Relaxed crystal structures

Ti2InH2 (I4/mmm), relaxed in r2SCAN:
{"group": "I4/mmm", "cell": {"a": 3.535, "c": 9.408}, "sites": [["Ti", "4e", 0, 0, 0.3245], ["In", "2a", 0, 0, 0], ["H", "4d", 0, 0.5, 0.25]]}

Ti3In (Pm-3m), no spin, relaxed in r2SCAN:
{"group": "Pm-3m", "cell": {"a": 4.155}, "sites": [["Ti", "3c", 0, 0.5, 0.5], ["In", "1a", 0, 0, 0]]}

TiH2 (Fm-3m), relaxed in r2SCAN:
{"group": "Fm-3m", "cell": {"a": 4.404}, "sites": [["Ti", "4a", 0, 0, 0], ["H", "8c", 0.25, 0.25, 0.25]]}

Ti3InH3 (Pm-3n), relaxed in r2SCAN:
{"group": "Pm-3n", "cell": {"a": 5.392}, "sites": [["Ti", "6c", 0.25, 0, 0.5], ["In", "2a", 0, 0, 0], ["H", "6d", 0.25, 0.5, 0]]}

Ti3InH (Pm-3m), relaxed in r2SCAN:
{"group": "Pm-3m", "cell": {"a": 4.163}, "sites": [["Ti", "3c", 0, 0.5, 0.5], ["In", "1a", 0, 0, 0], ["H", "1b", 0.5, 0.5, 0.5]]}

Ti3In (Pm-3n), relaxed in PBEsol:
{"group": "Pm-3n", "cell": {"a": 5.179}, "sites": [["Ti", "6c", 0.25, 0, 0.5], ["In", "2a", 0, 0, 0]]}

TiH (P42/mmc), relaxed in r2SCAN:
{"group": "P4_2/mmc", "cell": {"a": 2.947, "c": 4.557}, "sites": [["Ti", "2c", 0, 0.5, 0], ["H", "2e", 0, 0, 0.25]]}

Ti7InH4 (P4/mmm), relaxed in PBEsol:
{"group": "P4/mmm", "cell": {"a": 4.077, "c": 8.471}, "sites": [["In", "1a", 0, 0, 0], ["Ti", "1c", 0.5, 0.5, 0], ["Ti", "4i", 0, 0.5, 0.2488], ["Ti", "1b", 0, 0, 0.5], ["Ti", "1d", 0.5, 0.5, 0.5], ["H", "2h", 0.5, 0.5, 0.2403], ["H", "2e", 0, 0.5, 0.5]]}

Ti4H3 (I-43d), relaxed in r2SCAN:
{"group": "I-43d", "cell": {"a": 6.764}, "sites": [["Ti", "16c", -0.0084, -0.0084, -0.0084], ["H", "12a", 0.375, 0, 0.25]]}

Ti2H5 (R-3m), relaxed in PBEsol:
{"group": "R-3m", "cell": {"a": 3.112, "c": 15.259}, "sites": [["Ti", "6c", 0, 0, 0.251], ["H", "3a", 0, 0, 0], ["H", "6c", 0, 0, 0.1283], ["H", "6c", 0, 0, 0.3815]]}

Ti3InH (P63/mmc), relaxed in PBEsol:
{"group": "P6_3/mmc", "cell": {"a": 5.859, "c": 4.749}, "sites": [["Ti", "6h", 0.8306, 0.6612, 0.25], ["In", "2c", "1/3", "2/3", 0.25], ["H", "2a", 0, 0, 0]]}

Ti6In2H (P-3m1), relaxed in r2SCAN:
{"group": "P-3m1", "cell": {"a": 5.91, "c": 4.783}, "sites": [["Ti", "6i", 0.8325, 0.1675, 0.2459], ["In", "2d", "1/3", "2/3", 0.2536], ["H", "1a", 0, 0, 0]]}

Ti3InH (R-3m), relaxed in r2SCAN:
{"group": "R-3m", "cell": {"a": 5.909, "c": 21.571}, "sites": [["In", "3a", 0, 0, 0], ["In", "6c", 0, 0, 0.2214], ["Ti", "9e", 0.5, 0, 0], ["Ti", "18h", 0.165, 0.835, 0.1105], ["H", "3b", 0, 0, 0.5], ["H", "6c", 0, 0, 0.3856]]}

Ti7InH2 (P-6m2), relaxed in PBEsol:
{"group": "P-6m2", "cell": {"a": 5.858, "c": 4.699}, "sites": [["Ti", "3j", 0.8227, 0.1773, 0], ["In", "1c", "1/3", "2/3", 0], ["Ti", "3k", 0.1671, 0.8329, 0.5], ["Ti", "1f", "2/3", "1/3", 0.5], ["H", "2g", 0, 0, 0.2483]]}

Ti9In3H2 (R-3m), relaxed in r2SCAN:
{"group": "R-3m", "cell": {"a": 5.904, "c": 21.536}, "sites": [["In", "3a", 0, 0, 0], ["In", "6c", 0, 0, 0.2214], ["Ti", "9e", 0.5, 0, 0], ["Ti", "18h", 0.1663, 0.8337, 0.1107], ["H", "6c", 0, 0, 0.386]]}

Ti9In3H2 (R3m), relaxed in r2SCAN:
{"group": "R3m", "cell": {"a": 5.907, "c": 21.547}, "sites": [["In", "3a", 0, 0, 0], ["In", "3a", 0, 0, 0.2214], ["In", "3a", 0, 0, 0.7786], ["Ti", "9b", 0.4997, 0.5003, -0.0002], ["Ti", "9b", 0.1655, 0.8345, 0.111], ["Ti", "9b", 0.8334, 0.1666, 0.8892], ["H", "3a", 0, 0, 0.3863], ["H", "3a", 0, 0, 0.5003]]}

Ti2In5 (P4/mbm), relaxed in r2SCAN:
{"group": "P4/mbm", "cell": {"a": 10.038, "c": 3.005}, "sites": [["Ti", "4h", 0.1792, 0.6792, 0.5], ["In", "8i", 0.0641, 0.2072, 0], ["In", "2d", 0, 0.5, 0]]}
